Relaxed structures: Fm-3m ScN(100) on Ia-3 Sc2O3(100)

9 cells of ScN(100) on 1 of Sc2O3(100), with [01-1] along [001]; the film is strained by +3.0% and +3.0% in the plane and −1.1% along its normal. The learned potential PET-MAD placed the film on the substrate, for up to three pairs of terminations. DFT then relaxed up to 6 Å on each side of the interface, with the rest of the substrate held and the rest of the film rigid, and the same atoms of each slab alone.

The interface (90 N, 96 O and 154 Sc atoms), relaxed in r2SCAN+rVV10:
340
Lattice="9.8413 0 0 0 9.8413 0 0 0 56" pbc="T T F"
O 8.388 6.138 7.024
Sc 4.569 7.184 8.214
Sc 9.37 7.322 8.187
Sc 7.641 4.934 8.402
Sc 2.415 0.118 8.543
O 1.343 8.156 8.736
O 3.66 1.528 9.03
O 6.145 6.564 9.006
O 8.879 3.501 9.092
O 3.496 5.941 9.125
O 6.584 0.968 9.221
O 3.908 8.7 9.239
O 8.446 8.693 9.186
O 6.215 3.91 9.483
O 1.175 1.056 9.641
O 8.749 6.106 9.681
Sc 5.095 0.454 10.235
Sc 7.415 2.397 10.196
Sc 5.031 5.153 10.427
Sc 2.434 7.289 10.416
Sc 2.573 2.319 10.524
Sc 7.355 7.495 10.488
Sc 9.763 9.535 10.476
Sc 9.694 4.529 10.585
O 1.097 6.072 11.338
O 8.801 1.177 11.4
O 3.891 3.724 11.368
O 5.934 8.697 11.367
O 1.532 8.728 11.646
O 3.427 1.044 11.735
O 1.197 3.401 11.696
O 6.449 6.015 11.719
O 6.106 1.559 11.796
O 8.313 3.835 11.782
O 3.746 6.428 11.79
O 8.649 8.365 11.88
Sc 7.33 0.061 12.531
Sc 2.495 4.914 12.517
Sc 4.619 2.433 12.881
Sc 9.478 2.442 12.884
Sc 0.35 7.385 12.881
Sc 5.262 7.389 12.862
Sc 7.369 4.925 13.241
Sc 2.473 9.826 13.218
O 1.17 1.522 13.934
O 6.091 3.399 13.934
O 8.671 6.442 13.934
O 3.75 8.32 13.934
O 8.32 1.066 14.039
O 3.399 3.855 14.039
O 1.522 5.987 14.039
O 6.442 8.775 14.039
O 3.855 1.17 14.39
O 8.775 3.75 14.39
O 5.987 6.091 14.39
O 1.066 8.671 14.39
Sc 0 0.351 15.329
Sc 2.46 2.46 15.329
Sc 7.381 2.46 15.329
Sc 4.921 4.57 15.329
Sc 0 5.272 15.329
Sc 2.46 7.381 15.329
Sc 7.381 7.381 15.329
Sc 4.921 9.49 15.329
O 5.987 1.17 16.267
O 1.066 3.75 16.267
O 3.855 6.091 16.267
O 8.775 8.671 16.267
O 1.522 1.066 16.619
O 6.442 3.855 16.619
O 8.32 5.987 16.619
O 3.399 8.775 16.619
O 8.671 1.522 16.723
O 3.75 3.399 16.723
O 1.17 6.442 16.723
O 6.091 8.32 16.723
Sc 7.381 0 17.438
Sc 2.46 4.921 17.438
Sc 0.351 2.46 17.789
Sc 5.272 2.46 17.789
Sc 4.57 7.381 17.789
Sc 9.49 7.381 17.789
Sc 2.46 0 18.14
Sc 7.381 4.921 18.14
O 3.75 1.522 18.855
O 8.671 3.399 18.855
O 6.091 6.442 18.855
O 1.17 8.32 18.855
O 6.442 1.066 18.959
O 1.522 3.855 18.959
O 3.399 5.987 18.959
O 8.32 8.775 18.959
O 1.066 1.17 19.31
O 5.987 3.75 19.31
O 8.775 6.091 19.31
O 3.855 8.671 19.31
Sc 4.921 0.351 20.249
Sc 2.46 2.46 20.249
Sc 7.381 2.46 20.249
Sc 0 4.57 20.249
Sc 4.921 5.272 20.249
Sc 2.46 7.381 20.249
Sc 7.381 7.381 20.249
Sc 0 9.49 20.249
O 8.775 1.17 21.188
O 3.855 3.75 21.188
O 1.066 6.091 21.188
O 5.987 8.671 21.188
O 3.399 1.066 21.539
O 8.32 3.855 21.539
O 6.442 5.987 21.539
O 1.522 8.775 21.539
O 6.091 1.522 21.643
O 1.17 3.399 21.643
O 3.75 6.442 21.643
O 8.671 8.32 21.643
Sc 7.389 0.007 22.369
Sc 2.431 4.953 22.388
Sc 4.556 2.468 22.659
Sc 9.548 2.461 22.733
Sc 0.336 7.393 22.739
Sc 5.228 7.429 22.664
Sc 2.414 0.066 23.046
Sc 7.462 4.985 23.036
O 6.154 3.444 23.581
O 3.704 8.419 23.643
O 3.39 3.833 23.813
O 8.367 1.037 23.924
O 1.171 1.561 23.919
O 1.479 6.06 23.878
O 6.406 8.807 23.908
O 8.659 6.475 24.001
O 6.03 6.146 24.083
O 3.856 1.24 24.187
O 0.939 8.752 24.182
O 8.885 3.741 24.273
Sc 4.946 4.661 24.901
Sc 7.397 2.524 24.956
Sc 7.19 7.458 25.131
Sc 2.423 7.596 25.148
Sc 2.536 2.465 25.236
Sc 4.681 9.489 25.199
Sc 0.03 0.299 25.334
Sc 0.068 5.467 25.389
O 3.872 6.212 25.652
O 1.411 4.047 26.024
O 5.879 1.19 26.077
O 6.5 4 26.092
O 8.567 8.667 26.082
O 3.101 9.088 26.196
O 3.932 3.579 26.429
O 5.873 8.216 26.639
O 1.337 1.419 26.697
O 8.412 1.577 26.74
O 1.363 6.717 26.718
Sc 2.828 5.293 26.917
Sc 9.835 2.979 27.039
O 8.884 4.768 27.017
Sc 7.15 9.729 26.978
Sc 5.564 2.798 27.182
Sc 5.132 7.874 28.719
Sc 1.839 1.074 28.849
Sc 1.591 7.626 28.775
Sc 8.211 4.748 28.945
N 3.265 6.011 28.983
N 0.104 2.898 29.111
N 6.52 2.926 29.115
N 0.09 9.414 29.131
N 3.469 9.494 29.147
N 6.735 9.524 29.062
Sc 8.38 1.294 29.202
N 3.413 2.854 29.211
N 6.614 6.235 29.151
Sc 8.386 7.819 29.2
Sc 4.95 4.585 29.329
N 0.041 6.243 29.28
Sc 4.934 1.186 29.358
Sc 1.672 4.432 29.357
N 1.723 1.212 31.329
N 8.302 1.298 31.297
Sc 6.695 2.948 31.332
N 8.268 4.526 31.338
N 5 4.578 31.346
Sc 6.622 6.232 31.315
Sc 3.35 6.257 31.315
N 1.762 7.782 31.33
N 5.007 7.811 31.318
N 8.271 7.835 31.322
Sc 3.343 9.349 31.273
Sc 0.19 9.444 31.283
Sc 6.648 9.415 31.342
N 5.012 1.218 31.37
Sc 3.31 2.8 31.367
Sc 0.057 2.866 31.356
N 1.698 4.487 31.355
Sc 0.059 6.176 31.357
Sc 1.728 1.214 33.536
Sc 5.003 1.238 33.549
Sc 8.293 1.243 33.546
N 0.083 2.882 33.544
N 3.365 2.884 33.547
N 6.639 2.894 33.536
Sc 4.998 4.536 33.542
Sc 8.271 4.546 33.534
N 3.358 6.164 33.524
Sc 1.725 7.804 33.545
Sc 5 7.813 33.54
Sc 8.297 7.819 33.548
N 0.084 9.446 33.54
N 6.659 9.457 33.525
Sc 1.722 4.522 33.563
N 0.079 6.176 33.563
N 6.643 6.179 33.553
N 3.37 9.441 33.56
N 1.724 1.247 35.75
N 5.005 1.247 35.75
N 8.285 1.247 35.75
Sc 0.084 2.887 35.75
Sc 3.364 2.887 35.75
Sc 6.645 2.887 35.75
N 1.724 4.528 35.75
N 5.005 4.528 35.75
N 8.285 4.528 35.75
Sc 0.084 6.168 35.75
Sc 3.364 6.168 35.75
Sc 6.645 6.168 35.75
N 1.724 7.808 35.75
N 5.005 7.808 35.75
N 8.285 7.808 35.75
Sc 0.084 9.448 35.75
Sc 3.364 9.448 35.75
Sc 6.645 9.448 35.75
Sc 1.724 1.247 37.977
Sc 5.005 1.247 37.977
Sc 8.285 1.247 37.977
N 0.084 2.887 37.977
N 3.364 2.887 37.977
N 6.645 2.887 37.977
Sc 1.724 4.528 37.977
Sc 5.005 4.528 37.977
Sc 8.285 4.528 37.977
N 0.084 6.168 37.977
N 3.364 6.168 37.977
N 6.645 6.168 37.977
Sc 1.724 7.808 37.977
Sc 5.005 7.808 37.977
Sc 8.285 7.808 37.977
N 0.084 9.448 37.977
N 3.364 9.448 37.977
N 6.645 9.448 37.977
N 1.724 1.247 40.205
N 5.005 1.247 40.205
N 8.285 1.247 40.205
Sc 0.084 2.887 40.205
Sc 3.364 2.887 40.205
Sc 6.645 2.887 40.205
N 1.724 4.528 40.205
N 5.005 4.528 40.205
N 8.285 4.528 40.205
Sc 0.084 6.168 40.205
Sc 3.364 6.168 40.205
Sc 6.645 6.168 40.205
N 1.724 7.808 40.205
N 5.005 7.808 40.205
N 8.285 7.808 40.205
Sc 0.084 9.448 40.205
Sc 3.364 9.448 40.205
Sc 6.645 9.448 40.205
Sc 1.724 1.247 42.432
Sc 5.005 1.247 42.432
Sc 8.285 1.247 42.432
N 0.084 2.887 42.432
N 3.364 2.887 42.432
N 6.645 2.887 42.432
Sc 1.724 4.528 42.432
Sc 5.005 4.528 42.432
Sc 8.285 4.528 42.432
N 0.084 6.168 42.432
N 3.364 6.168 42.432
N 6.645 6.168 42.432
Sc 1.724 7.808 42.432
Sc 5.005 7.808 42.432
Sc 8.285 7.808 42.432
N 0.084 9.448 42.432
N 3.364 9.448 42.432
N 6.645 9.448 42.432
N 1.724 1.247 44.66
N 5.005 1.247 44.66
N 8.285 1.247 44.66
Sc 0.084 2.887 44.66
Sc 3.364 2.887 44.66
Sc 6.645 2.887 44.66
N 1.724 4.528 44.66
N 5.005 4.528 44.66
N 8.285 4.528 44.66
Sc 0.084 6.168 44.66
Sc 3.364 6.168 44.66
Sc 6.645 6.168 44.66
N 1.724 7.808 44.66
N 5.005 7.808 44.66
N 8.285 7.808 44.66
Sc 0.084 9.448 44.66
Sc 3.364 9.448 44.66
Sc 6.645 9.448 44.66
Sc 1.727 1.248 46.859
Sc 5.008 1.248 46.859
Sc 8.288 1.248 46.859
N 0.082 2.886 46.873
N 3.362 2.886 46.873
N 6.643 2.886 46.873
Sc 1.727 4.528 46.859
Sc 5.008 4.528 46.859
Sc 8.288 4.528 46.859
N 0.082 6.166 46.873
N 3.362 6.166 46.873
N 6.643 6.166 46.873
Sc 1.727 7.809 46.859
Sc 5.008 7.809 46.859
Sc 8.288 7.809 46.859
N 0.082 9.447 46.873
N 3.362 9.447 46.873
N 6.643 9.447 46.873
N 1.724 1.245 49.023
N 5.004 1.245 49.023
N 8.284 1.245 49.023
Sc 0.084 2.886 48.992
Sc 3.364 2.886 48.992
Sc 6.645 2.886 48.992
N 1.724 4.525 49.023
N 5.004 4.525 49.023
N 8.284 4.525 49.023
Sc 0.084 6.167 48.992
Sc 3.364 6.167 48.992
Sc 6.645 6.167 48.992
N 1.724 7.806 49.023
N 5.004 7.806 49.023
N 8.284 7.806 49.023
Sc 0.084 9.447 48.992
Sc 3.364 9.447 48.992
Sc 6.645 9.447 48.992

The strained slab of Fm-3m ScN(100) alone (90 N and 90 Sc atoms), relaxed in r2SCAN+rVV10:
180
Lattice="9.8413 0 0 0 9.8413 0 0 0 33.6" pbc="T T F"
Sc 1.731 1.247 6.886
Sc 5.011 1.247 6.886
Sc 8.292 1.247 6.886
N 0.09 2.888 6.876
N 3.37 2.888 6.876
N 6.651 2.888 6.876
Sc 1.731 4.528 6.886
Sc 5.011 4.528 6.886
Sc 8.292 4.528 6.886
N 0.09 6.168 6.876
N 3.37 6.168 6.876
N 6.651 6.168 6.876
Sc 1.731 7.808 6.886
Sc 5.011 7.808 6.886
Sc 8.292 7.808 6.886
N 0.09 9.449 6.876
N 3.37 9.449 6.876
N 6.651 9.449 6.876
N 1.73 1.248 9.018
N 5.011 1.248 9.018
N 8.291 1.248 9.018
Sc 0.09 2.888 9.023
Sc 3.371 2.888 9.023
Sc 6.651 2.888 9.023
N 1.73 4.528 9.018
N 5.011 4.528 9.018
N 8.291 4.528 9.018
Sc 0.09 6.168 9.023
Sc 3.371 6.168 9.023
Sc 6.651 6.168 9.023
N 1.73 7.809 9.018
N 5.011 7.809 9.018
N 8.291 7.809 9.018
Sc 0.09 9.448 9.023
Sc 3.371 9.448 9.023
Sc 6.651 9.448 9.023
Sc 1.731 1.247 11.237
Sc 5.011 1.247 11.237
Sc 8.292 1.247 11.237
N 0.09 2.888 11.242
N 3.371 2.888 11.242
N 6.651 2.888 11.242
Sc 1.731 4.528 11.237
Sc 5.011 4.528 11.237
Sc 8.292 4.528 11.237
N 0.09 6.169 11.242
N 3.371 6.169 11.242
N 6.651 6.169 11.242
Sc 1.731 7.808 11.237
Sc 5.011 7.808 11.237
Sc 8.292 7.808 11.237
N 0.09 9.449 11.242
N 3.371 9.449 11.242
N 6.651 9.449 11.242
N 1.731 1.248 13.441
N 5.011 1.248 13.441
N 8.292 1.248 13.441
Sc 0.09 2.888 13.441
Sc 3.371 2.888 13.441
Sc 6.651 2.888 13.441
N 1.731 4.528 13.441
N 5.011 4.528 13.441
N 8.292 4.528 13.441
Sc 0.09 6.169 13.441
Sc 3.371 6.169 13.441
Sc 6.651 6.169 13.441
N 1.731 7.809 13.441
N 5.011 7.809 13.441
N 8.292 7.809 13.441
Sc 0.09 9.449 13.441
Sc 3.371 9.449 13.441
Sc 6.651 9.449 13.441
Sc 1.731 1.248 15.668
Sc 5.011 1.248 15.668
Sc 8.292 1.248 15.668
N 0.09 2.888 15.668
N 3.371 2.888 15.668
N 6.651 2.888 15.668
Sc 1.731 4.528 15.668
Sc 5.011 4.528 15.668
Sc 8.292 4.528 15.668
N 0.09 6.169 15.668
N 3.371 6.169 15.668
N 6.651 6.169 15.668
Sc 1.731 7.809 15.668
Sc 5.011 7.809 15.668
Sc 8.292 7.809 15.668
N 0.09 9.449 15.668
N 3.371 9.449 15.668
N 6.651 9.449 15.668
N 1.731 1.248 17.896
N 5.011 1.248 17.896
N 8.292 1.248 17.896
Sc 0.09 2.888 17.896
Sc 3.371 2.888 17.896
Sc 6.651 2.888 17.896
N 1.731 4.528 17.896
N 5.011 4.528 17.896
N 8.292 4.528 17.896
Sc 0.09 6.169 17.896
Sc 3.371 6.169 17.896
Sc 6.651 6.169 17.896
N 1.731 7.809 17.896
N 5.011 7.809 17.896
N 8.292 7.809 17.896
Sc 0.09 9.449 17.896
Sc 3.371 9.449 17.896
Sc 6.651 9.449 17.896
Sc 1.731 1.248 20.123
Sc 5.011 1.248 20.123
Sc 8.292 1.248 20.123
N 0.09 2.888 20.123
N 3.371 2.888 20.123
N 6.651 2.888 20.123
Sc 1.731 4.528 20.123
Sc 5.011 4.528 20.123
Sc 8.292 4.528 20.123
N 0.09 6.169 20.123
N 3.371 6.169 20.123
N 6.651 6.169 20.123
Sc 1.731 7.809 20.123
Sc 5.011 7.809 20.123
Sc 8.292 7.809 20.123
N 0.09 9.449 20.123
N 3.371 9.449 20.123
N 6.651 9.449 20.123
N 1.731 1.248 22.351
N 5.011 1.248 22.351
N 8.292 1.248 22.351
Sc 0.09 2.888 22.351
Sc 3.371 2.888 22.351
Sc 6.651 2.888 22.351
N 1.731 4.528 22.351
N 5.011 4.528 22.351
N 8.292 4.528 22.351
Sc 0.09 6.169 22.351
Sc 3.371 6.169 22.351
Sc 6.651 6.169 22.351
N 1.731 7.809 22.351
N 5.011 7.809 22.351
N 8.292 7.809 22.351
Sc 0.09 9.449 22.351
Sc 3.371 9.449 22.351
Sc 6.651 9.449 22.351
Sc 1.734 1.248 24.55
Sc 5.014 1.248 24.55
Sc 8.295 1.248 24.55
Sc 1.734 4.529 24.55
Sc 5.014 4.529 24.55
Sc 8.295 4.529 24.55
Sc 1.734 7.809 24.55
Sc 5.014 7.809 24.55
Sc 8.295 7.809 24.55
N 0.088 2.887 24.564
N 3.369 2.887 24.564
N 6.649 2.887 24.564
N 0.088 6.167 24.564
N 3.369 6.167 24.564
N 6.649 6.167 24.564
N 0.088 9.447 24.564
N 3.369 9.447 24.564
N 6.649 9.447 24.564
N 1.73 1.246 26.714
N 5.011 1.246 26.714
N 8.291 1.246 26.714
Sc 0.09 2.887 26.683
Sc 3.371 2.887 26.683
Sc 6.651 2.887 26.683
N 1.73 4.526 26.714
N 5.011 4.526 26.714
N 8.291 4.526 26.714
Sc 0.09 6.168 26.683
Sc 3.371 6.168 26.683
Sc 6.651 6.168 26.683
N 1.73 7.806 26.714
N 5.011 7.806 26.714
N 8.291 7.806 26.714
Sc 0.09 9.448 26.683
Sc 3.371 9.448 26.683
Sc 6.651 9.448 26.683

The interface (90 N, 96 O and 154 Sc atoms), relaxed in r2SCAN+rVV10:
340
Lattice="9.8413 0 0 0 9.8413 0 0 0 57.6" pbc="T T F"
O 6.272 3.726 7.264
O 8.486 6.121 7.263
Sc 5.436 2.523 8.423
Sc 7.379 4.925 8.38
Sc 9.33 7.316 8.427
Sc 2.461 0.001 8.832
O 3.631 1.706 9.112
O 1.294 8.139 9.11
O 6.395 1.089 9.413
O 8.736 3.509 9.418
O 6.023 6.335 9.417
O 8.369 8.752 9.414
O 1.22 0.989 9.918
O 6.046 3.674 9.935
O 8.712 6.167 9.935
O 3.703 8.853 9.92
Sc 7.507 2.391 10.586
Sc 7.256 7.45 10.587
Sc 5.036 0.363 10.691
Sc 9.727 9.479 10.692
Sc 2.496 2.328 10.785
Sc 9.573 4.614 10.806
Sc 5.191 5.227 10.807
Sc 2.428 7.515 10.786
O 3.816 3.744 11.611
O 1.106 6.099 11.61
O 8.817 1.152 11.669
O 5.946 8.691 11.67
O 1.144 3.413 11.92
O 3.778 6.429 11.921
O 3.425 1.072 11.992
O 1.496 8.77 11.992
O 6.117 1.499 12.12
O 8.262 3.804 12.072
O 6.502 6.04 12.072
O 8.647 8.345 12.12
Sc 2.46 4.919 12.738
Sc 7.38 0 12.823
Sc 4.604 2.463 13.149
Sc 0.318 7.379 13.149
Sc 9.483 2.446 13.154
Sc 5.28 7.397 13.154
Sc 2.46 0 13.523
Sc 7.38 4.921 13.555
O 1.17 1.522 14.214
O 6.091 3.399 14.214
O 8.671 6.442 14.214
O 3.75 8.32 14.214
O 8.32 1.066 14.318
O 3.399 3.855 14.318
O 1.522 5.987 14.318
O 6.442 8.775 14.318
O 3.855 1.17 14.669
O 8.775 3.75 14.669
O 5.987 6.091 14.669
O 1.066 8.671 14.669
Sc 0 0.351 15.608
Sc 2.46 2.46 15.608
Sc 7.381 2.46 15.608
Sc 4.921 4.57 15.608
Sc 0 5.272 15.608
Sc 2.46 7.381 15.608
Sc 7.381 7.381 15.608
Sc 4.921 9.49 15.608
O 5.987 1.17 16.547
O 1.066 3.75 16.547
O 3.855 6.091 16.547
O 8.775 8.671 16.547
O 1.522 1.066 16.898
O 6.442 3.855 16.898
O 8.32 5.987 16.898
O 3.399 8.775 16.898
O 8.671 1.522 17.002
O 3.75 3.399 17.002
O 1.17 6.442 17.002
O 6.091 8.32 17.002
Sc 7.381 0 17.717
Sc 2.46 4.921 17.717
Sc 0.351 2.46 18.068
Sc 5.272 2.46 18.068
Sc 4.57 7.381 18.068
Sc 9.49 7.381 18.068
Sc 2.46 0 18.42
Sc 7.381 4.921 18.42
O 3.75 1.522 19.134
O 8.671 3.399 19.134
O 6.091 6.442 19.134
O 1.17 8.32 19.134
O 6.442 1.066 19.239
O 1.522 3.855 19.239
O 3.399 5.987 19.239
O 8.32 8.775 19.239
O 1.066 1.17 19.59
O 5.987 3.75 19.59
O 8.775 6.091 19.59
O 3.855 8.671 19.59
Sc 4.921 0.351 20.529
Sc 2.46 2.46 20.529
Sc 7.381 2.46 20.529
Sc 0 4.57 20.529
Sc 4.921 5.272 20.529
Sc 2.46 7.381 20.529
Sc 7.381 7.381 20.529
Sc 0 9.49 20.529
O 8.775 1.17 21.468
O 3.855 3.75 21.468
O 1.066 6.091 21.468
O 5.987 8.671 21.468
O 3.399 1.066 21.819
O 8.32 3.855 21.819
O 6.442 5.987 21.819
O 1.522 8.775 21.819
O 6.091 1.522 21.923
O 1.17 3.399 21.923
O 3.75 6.442 21.923
O 8.671 8.32 21.923
Sc 7.383 0 22.617
Sc 2.462 4.921 22.565
Sc 4.571 2.45 22.995
Sc 9.52 2.447 22.998
Sc 0.351 7.401 22.988
Sc 5.24 7.393 22.99
Sc 2.457 0.008 23.334
Sc 7.376 4.914 23.394
O 1.589 6.03 24.045
O 3.731 8.348 24.029
O 1.188 1.507 24.054
O 3.339 3.826 24.058
O 8.338 1.049 24.16
O 6.073 3.412 24.228
O 8.681 6.422 24.202
O 6.427 8.787 24.15
O 3.909 1.163 24.474
O 8.725 3.713 24.509
O 6.029 6.122 24.506
O 1.008 8.696 24.471
Sc 4.685 4.674 25.286
Sc 0.23 5.177 25.255
Sc 7.435 2.291 25.41
Sc 7.323 7.532 25.391
Sc 0.074 0.351 25.506
Sc 2.582 2.407 25.537
Sc 2.34 7.455 25.512
Sc 4.857 9.504 25.475
O 1.099 3.652 26.239
O 3.815 6.22 26.246
O 6.174 1.001 26.328
O 8.592 8.817 26.311
O 3.877 3.534 26.639
O 1.007 6.345 26.595
O 1.548 1.032 26.745
O 3.368 8.864 26.692
O 8.698 1.623 26.985
O 6.063 8.197 26.97
Sc 2.438 4.969 27.374
Sc 7.379 9.8 27.471
Sc 0.664 2.264 27.914
Sc 4.216 7.67 27.918
O 1.937 3.546 28.649
O 2.849 6.481 28.608
N 4.163 8.358 30.335
N 0.732 1.708 30.367
N 7.386 8.399 30.442
Sc 2.435 0.13 30.489
N 7.352 1.751 30.496
Sc 2.596 3.389 30.464
N 7.373 5.061 30.55
Sc 2.308 6.717 30.454
Sc 9.009 6.718 30.548
Sc 9.01 0.138 30.579
Sc 5.717 0.156 30.57
N 4.1 1.748 30.566
Sc 5.744 3.404 30.556
Sc 8.989 3.516 30.59
N 4.237 4.95 30.613
N 0.657 5.173 30.627
Sc 5.754 6.611 30.588
N 0.799 8.366 30.565
N 2.448 0.135 32.639
N 5.724 0.122 32.679
N 9.006 0.151 32.687
Sc 0.825 1.802 32.662
Sc 4.08 1.768 32.693
Sc 7.366 1.785 32.694
N 2.431 3.405 32.709
N 5.763 3.39 32.709
N 9.011 3.414 32.676
Sc 0.834 5.067 32.689
Sc 4.067 5.051 32.687
Sc 7.372 5.065 32.721
N 2.468 6.712 32.712
N 5.732 6.712 32.671
N 8.969 6.741 32.705
Sc 0.815 8.346 32.694
Sc 4.07 8.313 32.663
Sc 7.372 8.345 32.694
Sc 2.447 0.139 34.899
Sc 5.725 0.133 34.899
Sc 9.011 0.15 34.9
N 0.806 1.777 34.88
N 4.085 1.77 34.91
N 7.376 1.775 34.902
Sc 2.448 3.418 34.9
Sc 5.724 3.418 34.899
Sc 9.016 3.423 34.908
N 0.797 5.066 34.918
N 4.099 5.058 34.916
N 7.369 5.063 34.903
Sc 2.449 6.701 34.9
Sc 5.722 6.701 34.909
Sc 9.015 6.706 34.899
N 4.09 8.344 34.878
N 0.811 8.352 34.91
N 7.359 8.35 34.896
N 2.448 0.142 37.103
N 5.728 0.142 37.103
N 9.008 0.142 37.103
Sc 0.807 1.782 37.103
Sc 4.088 1.782 37.103
Sc 7.368 1.782 37.103
N 2.448 3.422 37.103
N 5.728 3.422 37.103
N 9.008 3.422 37.103
Sc 0.807 5.062 37.103
Sc 4.088 5.062 37.103
Sc 7.368 5.062 37.103
N 2.448 6.703 37.103
N 5.728 6.703 37.103
N 9.008 6.703 37.103
Sc 0.807 8.343 37.103
Sc 4.088 8.343 37.103
Sc 7.368 8.343 37.103
Sc 2.448 0.142 39.33
Sc 5.728 0.142 39.33
Sc 9.008 0.142 39.33
N 0.807 1.782 39.33
N 4.088 1.782 39.33
N 7.368 1.782 39.33
Sc 2.448 3.422 39.33
Sc 5.728 3.422 39.33
Sc 9.008 3.422 39.33
N 0.807 5.062 39.33
N 4.088 5.062 39.33
N 7.368 5.062 39.33
Sc 2.448 6.703 39.33
Sc 5.728 6.703 39.33
Sc 9.008 6.703 39.33
N 0.807 8.343 39.33
N 4.088 8.343 39.33
N 7.368 8.343 39.33
N 2.448 0.142 41.558
N 5.728 0.142 41.558
N 9.008 0.142 41.558
Sc 0.807 1.782 41.558
Sc 4.088 1.782 41.558
Sc 7.368 1.782 41.558
N 2.448 3.422 41.558
N 5.728 3.422 41.558
N 9.008 3.422 41.558
Sc 0.807 5.062 41.558
Sc 4.088 5.062 41.558
Sc 7.368 5.062 41.558
N 2.448 6.703 41.558
N 5.728 6.703 41.558
N 9.008 6.703 41.558
Sc 0.807 8.343 41.558
Sc 4.088 8.343 41.558
Sc 7.368 8.343 41.558
Sc 2.448 0.142 43.785
Sc 5.728 0.142 43.785
Sc 9.008 0.142 43.785
N 0.807 1.782 43.785
N 4.088 1.782 43.785
N 7.368 1.782 43.785
Sc 2.448 3.422 43.785
Sc 5.728 3.422 43.785
Sc 9.008 3.422 43.785
N 0.807 5.062 43.785
N 4.088 5.062 43.785
N 7.368 5.062 43.785
Sc 2.448 6.703 43.785
Sc 5.728 6.703 43.785
Sc 9.008 6.703 43.785
N 0.807 8.343 43.785
N 4.088 8.343 43.785
N 7.368 8.343 43.785
N 2.448 0.142 46.013
N 5.728 0.142 46.013
N 9.008 0.142 46.013
Sc 0.807 1.782 46.013
Sc 4.088 1.782 46.013
Sc 7.368 1.782 46.013
N 2.448 3.422 46.013
N 5.728 3.422 46.013
N 9.008 3.422 46.013
Sc 0.807 5.062 46.013
Sc 4.088 5.062 46.013
Sc 7.368 5.062 46.013
N 2.448 6.703 46.013
N 5.728 6.703 46.013
N 9.008 6.703 46.013
Sc 0.807 8.343 46.013
Sc 4.088 8.343 46.013
Sc 7.368 8.343 46.013
Sc 2.451 0.142 48.212
Sc 5.731 0.142 48.212
Sc 9.012 0.142 48.212
N 0.805 1.78 48.226
N 4.086 1.78 48.226
N 7.366 1.78 48.226
Sc 2.451 3.422 48.212
Sc 5.731 3.422 48.212
Sc 9.012 3.422 48.212
N 0.805 5.061 48.226
N 4.086 5.061 48.226
N 7.366 5.061 48.226
Sc 2.451 6.703 48.212
Sc 5.731 6.703 48.212
Sc 9.012 6.703 48.212
N 0.805 8.341 48.226
N 4.086 8.341 48.226
N 7.366 8.341 48.226
Sc 0.807 1.781 50.345
Sc 4.088 1.781 50.345
Sc 7.368 1.781 50.345
Sc 0.807 5.061 50.345
Sc 4.088 5.061 50.345
Sc 7.368 5.061 50.345
Sc 0.807 8.342 50.345
Sc 4.088 8.342 50.345
Sc 7.368 8.342 50.345
N 2.447 0.139 50.376
N 5.728 0.139 50.376
N 9.008 0.139 50.376
N 2.447 3.42 50.376
N 5.728 3.42 50.376
N 9.008 3.42 50.376
N 2.447 6.7 50.376
N 5.728 6.7 50.376
N 9.008 6.7 50.376
